Relaxed crystal structures

MgMnFe4O8 (C2/m), relaxed in r2SCAN+U:
{"group": "I2/m", "cell": {"a": 5.954, "b": 5.965, "c": 8.453, "beta": 89.95}, "sites": [["Mg", "2a", 0, 0, 0], ["Mn", "2d", 0.5, 0, 0], ["Fe", "4f", 0.75, 0.25, 0.25], ["Fe", "4i", 0.2511, 0, 0.3818], ["O", "8j", 0.7533, 0.2436, 0.0124], ["O", "4i", 0.5141, 0, 0.2524], ["O", "4i", 0.9851, 0, 0.2475]]}

MgNiFe4O8 (C2/m), relaxed in r2SCAN+U:
{"group": "I2/m", "cell": {"a": 5.905, "b": 5.934, "c": 8.358, "beta": 90.56}, "sites": [["Mg", "2a", 0, 0, 0], ["Ni", "2d", 0.5, 0, 0], ["Fe", "4f", 0.75, 0.25, 0.25], ["Fe", "4i", 0.2491, 0, 0.3799], ["O", "8j", 0.7495, 0.2413, 0.0107], ["O", "4i", 0.5121, 0, 0.2486], ["O", "4i", 0.9845, 0, 0.2473]]}

CoMnFe4O8 (C2/m), relaxed in r2SCAN+U:
{"group": "I2/m", "cell": {"a": 5.94, "b": 5.983, "c": 8.48, "beta": 89.59}, "sites": [["Co", "2a", 0, 0, 0], ["Mn", "2d", 0.5, 0, 0], ["Fe", "4f", 0.75, 0.25, 0.25], ["Fe", "4i", 0.2517, 0, 0.3815], ["O", "8j", 0.7537, 0.2457, 0.0122], ["O", "4i", 0.5155, 0, 0.2513], ["O", "4i", 0.9852, 0, 0.2508]]}

PbMnFe4O8 (P31m), relaxed in r2SCAN+U:
{"group": "P31m", "cell": {"a": 5.358, "c": 7.286}, "sites": [["Pb", "1a", 0, 0, 0.055], ["Mn", "1a", 0, 0, 0.5234], ["Fe", "2b", "1/3", "2/3", 0.2609], ["Fe", "2b", "1/3", "2/3", 0.7571], ["O", "2b", "1/3", "2/3", 0.0105], ["O", "3c", 0.3094, 0, 0.3157], ["O", "3c", 0.6666, 0, 0.6802]]}

KMnFe4O8 (C2/m), relaxed in r2SCAN+U:
{"group": "C2/m", "cell": {"a": 5.429, "b": 8.933, "c": 7.123, "beta": 93.52}, "sites": [["K", "2a", 0, 0, 0], ["Mn", "2c", 0, 0, 0.5], ["Fe", "8j", 0.0102, 0.3319, 0.2547], ["O", "4g", 0, 0.3227, 0], ["O", "4i", 0.3334, 0, 0.3228], ["O", "8j", 0.8511, 0.1548, 0.3367]]}

LiFe4CrO8 (C2/m), relaxed in r2SCAN+U:
{"group": "I2/m", "cell": {"a": 5.88, "b": 5.899, "c": 8.279, "beta": 89.25}, "sites": [["Li", "2a", 0, 0, 0], ["Cr", "2d", 0.5, 0, 0], ["Fe", "4f", 0.75, 0.25, 0.25], ["Fe", "4i", 0.237, 0, 0.3775], ["O", "8j", 0.7375, 0.2383, 0.0091], ["O", "4i", 0.5082, 0, 0.2424], ["O", "4i", 0.9796, 0, 0.2482]]}

BaMnFe4O8 (P3), relaxed in r2SCAN+U:
{"group": "P3", "cell": {"a": 5.345, "c": 7.143}, "sites": [["Ba", "1a", 0, 0, 0], ["Fe", "1a", 0, 0, 0.4906], ["Mn", "1b", "1/3", "2/3", 0.2705], ["Fe", "1b", "1/3", "2/3", 0.7407], ["Fe", "1c", "2/3", "1/3", 0.2517], ["Fe", "1c", "2/3", "1/3", 0.7326], ["O", "1b", "1/3", "2/3", 0.9941], ["O", "1c", "2/3", "1/3", -0.0094], ["O", "3d", 0.3119, 0.0241, 0.3284], ["O", "3d", 0.6877, -0.0019, 0.669]]}

BaMnFe4O8 (P-62m), relaxed in r2SCAN+U:
{"group": "P-62m", "cell": {"a": 5.325, "c": 7.519}, "sites": [["Ba", "1a", 0, 0, 0], ["Mn", "1b", 0, 0, 0.5], ["Fe", "4h", "1/3", "2/3", 0.2464], ["O", "2c", "1/3", "2/3", 0], ["O", "6i", 0.3183, 0, 0.3092]]}
